Relaxed surfaces of YCu5Si3 (Cmcm)

Miller indices refer to the conventional cell with roughly a = 3.8 Å, b = 11.8 Å, c = 11.8 Å. A slab's termination, or an adsorbate's site, needn't be the most stable one. Unless it was free, the lattice is the bulk crystal's, which may come from another functional.

A (113) slab (40 Cu, 24 Si and 8 Y atoms), relaxed in r2SCAN with the first 31 atoms held:
72
Lattice="6.269 0 0 -2.8732 15.8628 0 0 0 25.8498" pbc="T T F"
Si 1.864 9.908 10.985
Cu 1.097 1.859 11.276
Cu -0.102 11.161 11.301
Y 3.002 12.713 11.38
Si 2.995 15.764 11.511
Cu 0 8.538 11.607
Cu 4.04 9.524 11.563
Si 3.274 1.312 11.703
Cu 2.229 7.551 11.65
Y 3.267 4.362 11.834
Cu 0.102 5.915 11.913
Cu -1.097 15.216 11.938
Si 4.405 7.167 12.229
Si 0.299 3.655 12.597
Cu 5.239 1.723 12.928
Cu -0.102 12.911 12.922
Cu 1.132 15.248 12.925
Si -1.431 10.978 13.253
Si 0.732 7.467 13.621
Cu -1.233 8.719 13.937
Cu 3.36 15.28 13.912
Y 1.87 10.272 14.016
Si 1.864 13.322 14.147
Cu 5.137 6.096 14.243
Cu 2.909 7.082 14.2
Cu 1.097 5.11 14.286
Si -0.732 14.733 14.339
Y 2.135 1.92 14.47
Cu 5.239 3.473 14.549
Cu -2.229 12.774 14.574
Si 3.274 4.725 14.865
Cu 5.119 1.689 7.786
Si 0.889 15.772 7.934
Cu 0.114 4.881 8.141
Si 2.932 12.372 8.26
Cu 1.085 13.613 8.617
Si 0.764 2.489 8.722
Si 4.513 3.767 8.829
Y -2.035 15.242 8.875
Cu 2.332 4.252 9.004
Cu -1.234 12.033 9.006
Cu 1.098 11.193 9.111
Cu 2.93 1.782 9.217
Cu 3.317 10.184 9.151
Cu 1.237 8.412 9.251
Y 4.393 6.868 9.4
Si -0.729 9.663 9.438
Si 1.332 6.185 9.736
Cu 5.142 1.911 10.327
Cu 1.032 15.383 10.305
Cu 0.069 4.116 10.399
Si -0.227 13.401 10.559
Si 5.379 1.233 15.286
Cu 0.008 12.683 15.449
Cu 1.235 15.131 15.535
Cu -1.252 10.404 15.616
Si 3.689 8.462 16.038
Si -0.419 5.001 16.413
Y 0.653 7.812 16.416
Cu 3.887 6.261 16.582
Cu 2.2 12.866 16.64
Cu 1.805 4.484 16.701
Cu 0.09 2.626 16.834
Cu 4.027 3.482 16.752
Cu 2.774 10.414 16.851
Si 0.532 10.941 17.049
Si -1.851 12.187 17.043
Y -1.959 15.283 16.984
Cu 4.038 1.059 17.21
Si 2.194 2.294 17.593
Si 1.382 14.78 17.911
Cu 0.022 13.006 18.044

A (114) slab (50 Cu, 30 Si and 10 Y atoms), relaxed in r2SCAN:
90
Lattice="6.269 0 0 -1.7413 18.4934 0 0 0 26.3068" pbc="T T F"
Si 4.065 3.488 7.872
Si 3.224 11.739 8.231
Cu 1.982 17.124 8.332
Cu 2.29 2.125 8.354
Si 0.959 15.127 8.417
Si 1.92 4.607 8.479
Y 4.4 6.249 8.521
Cu 1.189 6.842 8.607
Cu 4.704 1.235 8.66
Cu -0.883 11.257 8.69
Cu 1.345 12.897 8.726
Cu -0.014 3.172 8.765
Si -0.304 8.731 8.781
Cu 3.723 9.483 8.848
Cu 1.413 10.462 8.906
Y 4.234 14.414 9.225
Si 3.929 17.48 9.401
Cu 0.727 0.831 9.704
Si 2.943 0.293 9.842
Cu -0.141 16.777 9.797
Si 1.993 8.596 10.161
Cu 0.238 4.783 10.519
Si -0.05 12.264 10.564
Cu 2.334 6.258 10.724
Cu 1.08 14.322 10.653
Y 3.253 3.285 10.859
Cu 0.084 7.371 10.867
Cu 0.019 9.876 10.922
Cu 2.103 16.659 10.896
Si 0.041 2.484 11.139
Cu 4.101 8.299 11.064
Cu 4.903 0.49 11.202
Si 4.522 5.896 11.33
Y 3.208 11.534 11.44
Cu 4.367 16.637 11.768
Si 3.045 14.596 11.931
Cu -1.075 13.813 12.116
Si 0.237 15.899 12.163
Si 0.828 5.871 12.545
Y 2.019 0.412 12.836
Cu 0.098 11.387 12.788
Si 5.016 9.445 12.89
Cu 1.036 3.478 13.031
Cu 5.058 1.934 13.097
Cu 5.137 4.531 13.153
Cu 5.216 7.128 13.209
Cu 1.132 13.777 13.153
Cu 2.969 5.584 13.276
Si 3.517 18.109 13.417
Y 1.987 8.649 13.471
Cu 2.166 16.167 13.519
Si 3.177 3.19 13.762
Si 2.027 11.655 14.143
Cu 3.339 13.742 14.191
Si -0.781 12.959 14.376
Cu 4.165 10.917 14.538
Y -0.944 16.021 14.867
Si 5.752 3.165 14.977
Cu 5.371 8.571 15.105
Cu 6.174 0.762 15.243
Si 3.964 6.578 15.168
Cu 3.921 1.69 15.44
Y 0.752 5.776 15.448
Cu 0.161 10.896 15.411
Cu 2.245 17.679 15.385
Cu 1.671 2.803 15.583
Cu 1.184 13.233 15.654
Si 2.313 15.291 15.743
Cu 3.767 4.279 15.788
Si 2.012 0.465 16.146
Si 1.062 8.768 16.465
Cu 2.405 10.778 16.51
Cu 3.278 8.23 16.603
Si 4.604 10.074 16.906
Y 4.299 13.141 17.082
Cu 0.851 17.093 17.401
Si 4.309 0.331 17.526
Cu 4.019 5.89 17.542
Cu -1.459 18.072 17.459
Cu -0.699 7.826 17.647
Cu 0.918 14.658 17.58
Cu 3.147 16.298 17.617
Cu 2.816 2.219 17.699
Y 5.875 2.812 17.785
Si 2.085 4.454 17.828
Si 1.305 12.428 17.89
Cu 1.715 6.937 17.953
Cu 0.282 10.43 17.975
Si -0.96 15.816 18.076
Si -0.06 5.574 18.435

A (150) slab (60 Cu, 36 Si and 12 Y atoms), relaxed in r2SCAN:
108
Lattice="11.1559 0 0 0 11.6375 0 0 0 26.9008" pbc="T T F"
Si 1.028 8.728 7.854
Si 5.723 6.306 8.217
Si 5.723 11.15 8.217
Cu 1.219 6.44 8.284
Cu 10.19 7.492 8.28
Cu 10.19 9.964 8.28
Cu 1.219 11.016 8.284
Cu 8.028 0.082 8.392
Si 10.314 0.652 8.369
Y 1.113 2.909 8.405
Si 10.314 5.166 8.369
Cu 8.028 5.737 8.392
Cu 3.576 0.589 8.474
Cu 3.576 5.23 8.474
Si 3.942 2.909 8.79
Cu 5.917 1.719 8.941
Cu 5.917 4.1 8.941
Y 3.921 8.728 8.942
Si 8.761 8.728 9.613
Cu 6.784 7.531 9.995
Cu 6.784 9.926 9.995
Y 9.089 2.909 10.151
Si 2.459 6.397 10.204
Si 2.459 11.059 10.204
Cu 0.309 0.704 10.448
Cu 0.309 5.114 10.448
Cu 9.203 6.507 10.395
Cu 9.203 10.949 10.395
Si 7.099 0.562 10.526
Si 7.099 5.256 10.526
Cu 4.82 5.953 10.475
Cu 4.82 11.503 10.475
Cu 2.887 1.725 10.788
Cu 2.887 4.094 10.788
Y 0.6 8.728 11.02
Si 0.858 2.909 11.245
Si 5.579 8.728 11.63
Y 5.86 2.909 12.035
Cu 3.561 7.531 11.999
Cu 3.561 9.925 11.999
Si 10.439 6.382 12.316
Si 10.439 11.075 12.316
Cu 1.614 0.011 12.393
Cu 1.614 5.808 12.393
Si 3.938 0.599 12.543
Cu 8.317 0.681 12.504
Cu 8.317 5.138 12.504
Si 3.938 5.22 12.543
Cu 6.052 6.556 12.452
Cu 6.052 10.9 12.452
Y 8.527 8.728 12.831
Cu 10.799 1.718 12.879
Cu 10.799 4.101 12.879
Si 8.764 2.909 13.201
Si 2.441 8.728 13.699
Cu 0.406 7.537 14.022
Cu 0.406 9.92 14.022
Y 2.677 2.909 14.07
Cu 5.152 0.737 14.449
Cu 5.152 5.082 14.449
Si 7.266 6.417 14.358
Cu 2.888 6.5 14.397
Cu 2.888 10.956 14.397
Si 7.266 11.039 14.358
Cu 9.591 5.83 14.507
Cu 9.591 11.626 14.507
Si 0.765 0.563 14.585
Si 0.765 5.256 14.585
Cu 7.644 1.713 14.902
Cu 7.644 4.106 14.902
Y 5.344 8.728 14.865
Si 5.625 2.909 15.27
Si 10.346 8.728 15.656
Y 10.604 2.909 15.881
Cu 8.318 7.544 16.113
Cu 8.318 9.913 16.113
Cu 6.384 0.134 16.425
Cu 6.384 5.684 16.425
Si 4.105 6.381 16.374
Si 4.105 11.075 16.374
Cu 2.001 0.689 16.506
Cu 2.001 5.13 16.506
Cu 10.896 6.523 16.453
Cu 10.896 10.933 16.453
Si 8.745 0.579 16.697
Si 8.745 5.24 16.697
Y 2.115 8.728 16.75
Cu 4.42 1.712 16.906
Cu 4.42 4.107 16.906
Si 2.444 2.909 17.287
Y 7.283 2.909 17.959
Cu 5.288 7.538 17.96
Cu 5.288 9.919 17.96
Si 7.262 8.728 18.111
Cu 7.628 6.408 18.426
Cu 7.628 11.048 18.426
Cu 3.177 5.9 18.509
Si 0.891 6.471 18.532
Y 10.091 8.728 18.496
Si 0.891 10.985 18.532
Cu 3.177 11.556 18.509
Cu 9.986 0.621 18.617
Cu 1.015 1.673 18.621
Cu 1.015 4.145 18.621
Cu 9.986 5.198 18.617
Si 5.482 0.487 18.684
Si 5.482 5.332 18.684
Si 10.177 2.909 19.047

A (043) slab (50 Cu, 30 Si and 10 Y atoms), relaxed in r2SCAN with the first 31 atoms held:
90
Lattice="3.7672 0 0 1.8836 29.3852 0 0 0 26.7217" pbc="T T F"
Si 1.884 14.17 11.38
Si 1.884 3.983 11.505
Cu 3.767 12.737 11.474
Cu 1.884 20.141 11.55
Cu 1.884 10.95 11.968
Cu 1.884 1.759 12.386
Si 1.884 17.917 12.43
Cu 3.767 9.163 12.461
Si 1.884 7.73 12.555
Y 3.767 22.71 12.929
Cu 1.884 25.492 12.909
Si 3.767 27.099 12.902
Cu 3.767 3.568 13.058
Cu 1.884 5.465 13.245
Cu 3.767 19.209 13.152
Si 3.767 11.319 13.401
Cu 1.884 12.926 13.395
Y 3.767 15.707 13.374
Si 3.767 1.303 13.748
Cu 3.767 29.255 13.842
Cu 3.767 7.274 13.918
Si 1.884 20.501 13.873
Cu 1.884 27.468 14.336
Si 3.767 5.049 14.798
Cu 1.884 18.276 14.754
Cu 3.767 25.681 14.829
Si 1.884 24.247 14.923
Y 1.884 9.843 15.297
Cu 3.767 12.624 15.277
Si 1.884 14.231 15.27
Cu 3.767 20.085 15.426
Si 3.767 14.304 7.779
Cu 1.884 2.527 7.914
Si 1.884 23.197 8.033
Cu 1.884 27.821 8.01
Cu 3.767 21.755 8.244
Cu 1.884 15.524 8.319
Cu 3.767 29.187 8.357
Si 3.767 3.67 8.474
Cu 3.767 1.224 8.703
Y 1.884 19.03 8.67
Si 1.884 7.252 8.782
Si 3.767 16.818 8.819
Si 3.767 26.872 8.834
Cu 1.884 25.461 8.893
Cu 1.884 4.913 8.999
Cu 3.767 8.569 8.959
Y 1.884 12.415 8.974
Cu 3.767 23.827 9.54
Si 1.884 1.285 10.111
Cu 3.767 14.753 10.123
Si 3.767 20.6 10.235
Cu 1.884 22.07 10.198
Si 3.767 10.53 10.392
Cu 1.884 8.943 10.515
Cu 1.884 16.446 10.639
Cu 3.767 2.683 10.762
Y 3.767 6.155 10.857
Cu 3.767 18.204 10.883
Si 1.884 24.231 10.979
Cu 3.767 25.836 10.961
Y 1.884 28.507 11.156
Y 1.884 2.857 15.335
Cu 1.884 6.292 15.594
Cu 1.884 21.949 15.659
Cu 3.767 0.106 15.809
Si 3.767 27.891 15.92
Cu 1.884 16.353 16.122
Si 3.767 17.776 16.087
Si 3.767 7.715 16.211
Cu 3.767 23.656 16.174
Cu 3.767 14.612 16.732
Cu 3.767 4.131 17.32
Y 1.884 25.996 17.335
Cu 1.884 0.384 17.405
Si 3.767 11.57 17.426
Cu 1.884 12.981 17.359
Si 3.767 21.575 17.45
Si 3.767 1.723 17.593
Cu 1.884 7.784 17.634
Y 1.884 19.362 17.649
Si 1.884 5.32 17.937
Cu 3.767 9.253 17.919
Cu 1.884 22.876 17.966
Cu 3.767 16.65 18.092
Cu 1.884 2.841 18.245
Cu 1.884 10.644 18.295
Si 1.884 15.213 18.282
Cu 3.767 6.515 18.414
Si 3.767 24.097 18.516

A (132) slab (50 Cu, 30 Si and 10 Y atoms), relaxed in r2SCAN with the first 35 atoms held:
90
Lattice="8.2271 0 0 -3.0519 12.8614 0 0 0 27.4741" pbc="T T F"
Si 2.747 7.745 11.517
Cu -0.321 2.533 11.589
Y 4.477 10.257 11.642
Cu 6.104 0.602 11.662
Y 4.679 3.808 11.682
Cu 0.464 7.033 11.662
Cu 1.249 11.532 11.735
Si 6.409 6.32 11.807
Si -0.626 10.104 11.968
Si 3.821 0.944 12.303
Cu -1.234 12.353 12.392
Cu -0.321 4.692 12.605
Cu 2.162 5.721 12.819
Cu 4.406 7.178 12.983
Cu -1.338 8.208 13.197
Cu 7.802 0.547 13.41
Si 2.747 11.955 13.498
Si 7.194 2.796 13.833
Si 0.159 6.579 13.994
Cu 5.319 1.368 14.067
Cu 6.104 5.867 14.139
Y 1.89 9.092 14.12
Cu 0.464 12.298 14.139
Y 2.091 2.642 14.159
Cu -1.338 10.366 14.212
Si 3.821 5.155 14.284
Si 5.013 8.938 14.446
Si -1.818 12.64 14.781
Cu 4.406 11.187 14.869
Cu 5.319 3.526 15.082
Cu -0.425 4.556 15.296
Cu 1.818 6.013 15.46
Cu 4.301 7.042 15.674
Cu 2.162 12.242 15.887
Si 0.159 10.79 15.975
Cu 5.253 6.895 7.906
Cu -0.883 8.193 8.053
Cu 1.234 9.485 8.278
Si 2.649 1.474 8.539
Cu 3.716 10.396 8.602
Cu 4.572 2.888 8.705
Si 4.218 5.109 8.785
Si 5.384 8.966 8.866
Cu 2.286 3.674 9.067
Cu 3.129 8.088 9.111
Cu 0.464 1.87 9.175
Si 0.853 7.393 9.245
Si 1.835 11.401 9.334
Y -0.879 4.957 9.429
Y -1.067 11.517 9.397
Cu 3.826 12.644 9.366
Si 6.455 2.097 9.702
Cu 4.379 0.741 9.911
Cu 2.383 5.839 10.11
Cu 4.74 6.862 10.403
Cu -1.326 8.359 10.575
Cu 1.279 9.355 10.774
Si 0.173 0.305 11.001
Cu 2.155 1.743 11.004
Si 1.511 3.988 11.258
Si 4.555 1.621 16.269
Y 7.604 1.452 16.378
Y -0.825 8.002 16.403
Cu 2.585 0.197 16.645
Cu 3.558 4.701 16.632
Si 5.884 5.326 16.569
Cu 4.335 9.177 16.738
Cu -2.113 11.082 16.675
Si 1.276 4.026 16.809
Si 2.476 7.627 17.047
Cu 1.856 9.885 17.123
Si 3.773 11.384 17.225
Cu 2.845 2.378 17.586
Cu 5.35 3.224 17.929
Cu -0.72 4.578 18.107
Cu 1.629 5.777 18.378
Y 4.857 0.215 18.781
Si 1.473 0.91 18.824
Y 4.811 6.795 18.804
Si 5.404 9.948 18.777
Si 3.335 4.181 19.002
Cu 1.361 8.13 18.996
Cu -1.013 11.501 18.969
Cu 4.795 12.412 18.982
Cu 1.085 3.211 19.085
Si -0.455 6.633 19.237
Cu 3.161 10.131 19.177
Si 7.322 1.955 19.305
Cu -0.935 8.865 19.383
Si 0.892 10.322 19.454

A (134) slab (60 Cu, 36 Si and 12 Y atoms), relaxed in r2SCAN:
108
Lattice="8.2271 0 0 2.1233 15.9805 0 0 0 27.2954" pbc="T T F"
Si 2.357 4.308 7.901
Y 1.941 1.457 8.289
Cu 6.602 2.417 8.28
Cu 2.064 13.281 8.356
Cu 4.242 5.676 8.462
Si 3.229 11.318 8.631
Cu 8.389 4.382 8.66
Si 7.8 13.103 8.7
Cu 6.347 14.824 8.659
Si 4.804 1.045 8.819
Cu 4.201 3.273 8.795
Cu 4.835 9.688 8.904
Cu 5.307 12.636 8.903
Si 6.139 4.631 9.085
Cu 1.95 6.205 9.114
Si 3.957 14.629 9.219
Si 3.829 7.707 9.304
Cu 6.976 10.967 9.538
Y 6.915 7.395 9.909
Y 9.302 15.451 9.924
Si 8.086 2.378 9.976
Cu 9.166 12.034 10.183
Cu 1.836 3.762 10.372
Si 8.617 9.715 10.524
Cu 5.74 2.557 10.649
Cu 3.365 12.805 10.608
Cu 5.477 15.93 10.561
Cu 1.924 7.925 10.783
Cu 2.669 10.405 10.762
Si 4.942 11.123 10.758
Si 3.443 2.328 11.01
Cu 7.397 4.348 11.09
Cu 1.35 1.234 11.219
Si 1.079 5.761 11.239
Cu 4.322 8.75 11.412
Y 4.266 5.42 11.637
Y 6.815 13.348 11.818
Si 5.241 0.406 11.903
Cu 3.638 14.758 11.919
Cu 6.545 10.102 12.042
Si 9.93 13.239 12.17
Cu 7.316 1.786 12.293
Si 5.964 7.75 12.63
Cu 8.259 8.509 12.619
Cu 9.066 11.004 12.561
Cu 7.494 5.979 12.787
Si 2.32 9.203 12.778
Cu 3.033 0.701 12.947
Cu 4.778 2.465 12.98
Cu 9.048 15.259 12.967
Si 6.673 3.822 13.289
Cu 1.713 6.884 13.261
Si 0.707 0.612 13.405
Y 1.56 3.58 13.573
Y 4.079 11.493 13.723
Si 4.933 14.461 13.89
Cu 3.926 8.189 14.035
Si 7.194 11.251 14.006
Cu 9.088 12.608 14.315
Cu 2.606 14.372 14.349
Cu 6.942 15.794 14.329
Si 3.32 5.87 14.518
Cu 6.373 9.094 14.508
Cu 4.8 4.069 14.734
Cu 5.608 6.564 14.677
Si 7.903 7.324 14.665
Cu 6.55 13.287 15.002
Si 3.937 1.834 15.126
Cu 7.322 4.971 15.254
Cu 2.001 0.315 15.376
Si 8.625 14.667 15.392
Y 7.052 1.725 15.477
Y 1.374 9.653 15.659
Cu 1.318 6.323 15.883
Si 4.561 9.312 16.057
Cu 4.289 13.839 16.076
Cu 6.469 10.725 16.205
Si 2.197 12.745 16.285
Si 0.697 3.95 16.538
Cu 2.971 4.668 16.533
Cu 3.715 7.148 16.512
Cu 8.127 12.516 16.646
Cu 2.275 2.268 16.687
Cu 2.286 15.124 16.735
Si 5.25 5.358 16.771
Cu 3.804 11.311 16.923
Cu 4.701 3.039 17.112
Si 5.781 12.695 17.319
Y 6.952 7.679 17.387
Y 6.688 15.602 17.371
Cu 6.89 4.106 17.757
Si 1.811 7.366 17.992
Si 1.683 0.444 18.077
Cu 3.69 8.868 18.182
Si 7.728 10.442 18.21
Cu 0.332 2.437 18.392
Cu 0.804 5.385 18.391
Cu 9.666 11.801 18.5
Si 9.063 14.028 18.476
Cu 7.52 0.249 18.636
Si 6.066 1.97 18.595
Cu 5.477 10.691 18.635
Si 2.41 3.755 18.665
Cu 1.397 9.397 18.833
Cu 3.575 1.792 18.94
Cu 7.264 12.656 19.016
Y 3.699 13.617 19.007
Si 3.282 10.765 19.394

A (152) slab (60 Cu, 36 Si and 12 Y atoms), relaxed in r2SCAN:
108
Lattice="11.1559 0 0 -4.795 12.3182 0 0 0 26.7364" pbc="T T F"
Cu 2.644 3.087 8.044
Si 2.459 5.307 8.343
Y 4.201 7.636 8.379
Si 5.945 10.02 8.353
Cu 1.374 10.37 8.44
Si 7.029 3.72 8.513
Cu 0.417 4.044 8.49
Si 1.069 1.462 8.598
Cu 4.774 4.476 8.551
Cu -3.026 11.255 8.72
Cu 3.308 0.938 8.766
Cu 9.093 4.945 8.825
Cu 6.883 5.968 8.812
Si -0.718 11.13 8.849
Si -2.231 7.204 8.922
Cu 3.719 10.96 8.873
Y 6.125 0.958 9.492
Cu 6.019 12.028 9.473
Cu 6.917 8.224 9.617
Cu -1.868 9.283 9.972
Y 0.605 6.861 10.06
Si 2.511 9.256 10.069
Si 8.834 0.552 10.206
Si 3.929 2.828 10.164
Cu 8.332 2.92 10.285
Cu -0.364 1.876 10.41
Cu 1.642 3.429 10.484
Si -0.743 4.207 10.495
Cu 3.492 5.234 10.583
Cu 4.897 9.754 10.587
Cu 5.96 4.151 10.72
Si 5.596 6.466 10.678
Si -3.979 10.259 10.737
Cu 0.335 10.347 10.811
Cu 3.622 7.554 11.398
Y 2.81 0.212 11.452
Cu 2.88 11.153 11.5
Y 8.523 6.157 11.959
Si -0.777 8.583 12.021
Cu 6.062 8.333 12.127
Cu 5.117 2.168 12.173
Cu 7.725 1.091 12.261
Si 0.891 12.176 12.281
Si 0.77 2.276 12.431
Cu 9.591 2.944 12.425
Cu 1.626 9.008 12.389
Si 7.229 3.421 12.455
Cu 2.89 3.547 12.531
Cu 0.396 4.631 12.5
Si 2.389 5.899 12.533
Si 3.982 9.507 12.735
Cu -2.86 9.67 12.712
Y 5.891 11.881 13.064
Cu 0.347 6.9 13.298
Cu -0.298 10.455 13.439
Y 5.314 5.474 13.672
Cu 2.909 7.685 14.024
Si 7.223 7.848 14.002
Cu 4.448 0.405 14.236
Cu 1.953 1.49 14.205
Si -2.34 11.456 14.204
Si 8.771 1.616 14.282
Cu 6.409 2.092 14.311
Si 4.074 2.761 14.306
Cu -1.578 8.347 14.347
Cu 8.274 3.946 14.476
Si -0.842 5.179 14.456
Cu -0.273 2.868 14.563
Cu 5.143 9.022 14.609
Si 0.826 8.772 14.715
Y 2.681 11.198 14.777
Cu 8.324 6.202 15.236
Y 2.034 4.825 15.284
Cu -3.573 9.801 15.338
Cu -0.286 7.008 15.925
Cu 10.039 0.885 16.017
Si 4.027 7.096 16
Cu 6.308 7.601 16.149
Si 5.608 10.889 16.059
Si 5.587 0.829 16.241
Cu -3.443 12.121 16.154
Cu 3.201 1.608 16.253
Cu 5.208 3.16 16.327
Cu 7.667 2.117 16.451
Si 7.166 4.485 16.531
Si 0.914 2.208 16.573
Si -2.462 8.099 16.668
Y -0.556 10.494 16.676
Cu 1.916 8.072 16.765
Cu 4.288 9.131 17.119
Y -1.281 4.079 17.245
Cu 5.185 5.327 17.264
Si 2.279 10.151 17.814
Cu 6.907 0.092 17.911
Si 0.767 6.225 17.888
Cu 7.486 6.395 17.864
Cu 4.322 11.387 17.925
Cu 1.536 4.099 17.971
Cu 3.075 6.1 18.016
Si 3.775 3.574 18.138
Cu 0.07 0.56 18.185
Cu 4.426 0.992 18.247
Si 8.97 1.317 18.224
Cu -1.326 6.985 18.297
Si 5.26 7.335 18.383
Y 7.003 9.719 18.357
Si -2.411 12.048 18.393
Cu 2.2 1.95 18.692

A (111) slab (60 Cu, 36 Si and 12 Y atoms), relaxed in r2SCAN:
108
Lattice="12.232 0 0 -1.1602 12.4842 0 0 0 25.5997" pbc="T T F"
Cu 6.297 0.566 7.888
Y 8.256 2.851 8.259
Si 11.209 5.434 8.293
Y 7.617 8.912 8.318
Si 10.655 11.688 8.292
Cu 0.621 1.172 8.648
Si 7.832 5.862 8.746
Cu 0.057 7.398 8.659
Si 7.14 12.137 8.674
Cu 5.208 10.777 8.838
Cu 3.103 1.466 8.913
Cu 5.818 4.653 8.947
Cu 10.45 0.985 9.032
Si 5.41 2.379 8.968
Cu 11.514 3.332 8.996
Cu 2.495 7.719 8.96
Cu 10.923 9.584 9
Cu 9.928 7.228 9.124
Si 4.742 8.53 9.052
Si 3.347 12.185 9.378
Si 3.913 6.022 9.469
Si 1.546 3.006 9.607
Si 0.947 9.25 9.634
Cu 8.961 11.183 9.897
Cu 9.614 4.941 10.021
Cu 3.714 3.765 10.106
Cu 6.013 6.864 10.07
Cu 3.13 9.983 10.194
Cu 6.538 0.602 10.293
Si 9.865 2.753 10.582
Si 9.262 9.037 10.591
Y 1.129 5.603 10.804
Y 0.574 11.862 10.773
Cu 8.786 0.669 10.868
Cu 8.206 6.941 10.903
Cu 4.437 1.575 11.072
Cu 3.924 7.815 11.188
Cu -0.104 2.349 11.312
Cu -0.705 8.584 11.307
Si 11.041 0.296 11.478
Y 7.111 3.66 11.535
Si 10.461 6.535 11.549
Y 6.526 9.877 11.571
Cu 4.443 5.575 11.903
Cu 3.852 11.835 11.947
Cu 2.179 2.548 11.964
Cu 1.575 8.801 12.027
Cu 10.586 4.379 12.378
Si 6.493 6.634 12.423
Cu 9.95 10.638 12.355
Si 7.132 0.325 12.495
Si 4.32 3.403 12.583
Si 3.731 9.649 12.619
Cu 9.912 2.046 12.794
Cu 9.331 8.312 12.806
Si 3.28 0.709 12.981
Si 2.691 6.955 13.017
Si -0.121 10.033 13.104
Si 0.518 3.724 13.177
Cu 8.657 5.979 13.222
Cu 8.133 12.204 13.245
Cu 5.435 1.557 13.572
Cu 4.832 7.81 13.636
Cu 2.568 4.783 13.696
Cu 1.998 11.007 13.653
Y 0.485 0.481 14.028
Si 8.782 3.823 14.051
Y -0.1 6.698 14.064
Si 8.202 10.062 14.122
Cu 7.716 1.774 14.293
Cu 7.115 8.009 14.288
Cu 3.087 2.543 14.412
Cu 2.574 8.783 14.528
Cu 11.037 3.417 14.697
Cu 10.457 9.689 14.731
Y 5.882 4.755 14.796
Y 5.277 10.981 14.827
Si 9.981 1.321 15.008
Si 9.378 7.605 15.017
Cu 0.473 9.756 15.307
Cu 3.881 0.375 15.406
Cu 0.998 3.494 15.53
Cu 3.297 6.593 15.493
Cu 9.628 5.417 15.579
Cu 9.122 11.659 15.703
Si 6.063 1.108 15.966
Si 5.464 7.352 15.993
Si 3.098 4.336 16.13
Si 2.504 10.657 16.221
Si 2.268 1.828 16.548
Cu 9.315 3.13 16.475
Cu 8.32 0.774 16.6
Cu 4.516 2.639 16.639
Cu 7.729 7.026 16.604
Si 1.601 7.979 16.632
Cu 8.793 9.373 16.568
Cu 1.192 5.705 16.653
Cu 3.908 8.892 16.687
Cu 0.643 12.065 16.762
Cu 6.954 2.96 16.941
Si 11.411 4.496 16.854
Si 10.942 10.705 16.926
Cu 6.39 9.186 16.952
Y 11.625 1.446 17.282
Si 8.034 4.924 17.307
Y 10.986 7.507 17.341
Si 7.427 11.155 17.308
Cu 0.714 9.792 17.712

A (133) slab (50 Cu, 30 Si and 10 Y atoms), relaxed in r2SCAN with the first 32 atoms held:
90
Lattice="8.2271 0 0 -0.4643 14.2443 0 0 0 26.0762" pbc="T T F"
Cu 3.941 13.041 11.104
Y 7.266 3.171 11.155
Cu 3.837 8.819 11.175
Si 6.409 0.243 11.269
Si 0.769 5.623 11.715
Cu 3.052 6.35 11.697
Si 5.334 7.077 11.678
Si -0.305 12.457 12.124
Cu 2.267 3.881 12.218
Y 7.065 9.529 12.238
Cu 1.698 13.903 12.289
Si 1.961 9.321 12.532
Cu 4.75 4.857 12.607
Cu 3.837 10.768 12.551
Cu 5.639 12.683 12.815
Cu 6.993 6.264 13.023
Cu 7.906 0.353 13.079
Si 1.555 1.8 13.098
Cu 1.354 11.462 13.341
Y 4.679 1.592 13.392
Cu 1.249 7.24 13.412
Si 3.357 12.908 13.506
Cu 0.464 4.771 13.933
Si 2.747 5.498 13.915
Si 6.409 4.044 13.952
Si 5.334 10.878 14.361
Cu 7.906 2.302 14.455
Y 4.477 7.95 14.475
Cu 7.338 12.324 14.526
Cu 2.162 3.279 14.844
Si 7.601 7.742 14.769
Cu 1.249 9.189 14.788
Si 5.376 1.442 7.716
Cu 7.852 6.877 8.003
Si 7.289 12.324 8.043
Cu 7.271 2.775 8.124
Y 4.335 12.879 8.16
Cu 0.893 13.639 8.207
Cu 1.665 8.23 8.336
Cu 3.167 1.701 8.351
Cu 4.963 3.509 8.58
Si 6.877 4.934 8.581
Cu 7.167 0.325 8.674
Cu 3.766 9.498 8.679
Si 0.926 1.74 8.799
Cu 6.397 10.408 8.909
Y 1.727 4.724 9.124
Si 3.424 7.232 9.346
Si 7.904 8.762 9.295
Cu 5.669 8.108 9.527
Cu 4.947 5.519 9.907
Si 2.333 14.114 9.885
Y 1.443 11.156 10.074
Cu 4.755 1.289 10.181
Si 4.558 10.902 10.269
Cu 6.456 12.373 10.327
Cu 7.299 6.465 10.431
Cu 0.467 0.091 10.588
Si 4.081 3.454 10.743
Cu 2.191 1.967 10.819
Cu 1.269 7.863 10.844
Cu 2.993 11.156 15.141
Cu 4.424 4.645 15.227
Cu 4.848 12.989 15.246
Si 7.162 0.247 15.325
Y 1.478 14.224 15.328
Cu 6.99 9.887 15.511
Cu 6.851 5.603 15.705
Si 0.756 11.298 15.94
Cu 6.075 3.019 16.072
Si 3.788 2.364 16.281
Si 0.134 3.828 16.308
Y 1.74 6.399 16.459
Cu 5.341 0.611 16.672
Si 2.597 9.361 16.757
Cu 4.689 10.674 16.792
Si 4.874 6.172 17.038
Cu 6.759 7.626 16.968
Cu 7.608 1.599 17.306
Cu 1.718 2.456 17.339
Cu 0.375 9.335 17.276
Si 3.895 12.826 17.407
Cu 4.457 8.329 17.5
Y 6.879 12.54 17.542
Cu 4.2 4.144 17.741
Cu 1.623 12.669 17.699
Cu 3.328 0.653 18.012
Si 6.404 9.638 17.967
Si 5.364 2.221 18.347
Si 1.04 0.399 18.352

A (010) slab (20 Cu, 12 Si and 4 Y atoms), relaxed in r2SCAN:
36
Lattice="3.7672 0 0 0 11.6375 0 0 0 25.9523" pbc="T T F"
Cu 0 6.448 7.782
Cu 0 11.008 7.782
Si 0 8.728 8.302
Si 1.884 0.652 8.437
Si 1.884 5.167 8.437
Y 0 2.909 8.509
Cu 1.884 7.512 9.188
Cu 1.884 9.944 9.188
Cu 0 0.095 10.032
Cu 0 5.724 10.032
Cu 1.884 1.704 10.703
Cu 1.884 4.115 10.703
Si 1.884 6.407 11.296
Si 1.884 11.049 11.296
Si 0 2.909 11.556
Y 0 8.728 11.821
Cu 0 0.703 12.371
Cu 0 5.116 12.371
Cu 1.884 6.522 13.581
Cu 1.884 10.934 13.581
Y 1.884 2.909 14.131
Si 1.884 8.728 14.396
Si 0 0.589 14.657
Si 0 5.23 14.657
Cu 0 7.523 15.249
Cu 0 9.933 15.249
Cu 1.884 5.913 15.921
Cu 1.884 11.543 15.921
Cu 0 1.694 16.764
Cu 0 4.125 16.764
Y 1.884 8.728 17.444
Si 0 6.47 17.515
Si 0 10.986 17.515
Si 1.884 2.909 17.651
Cu 1.884 0.629 18.17
Cu 1.884 5.189 18.17
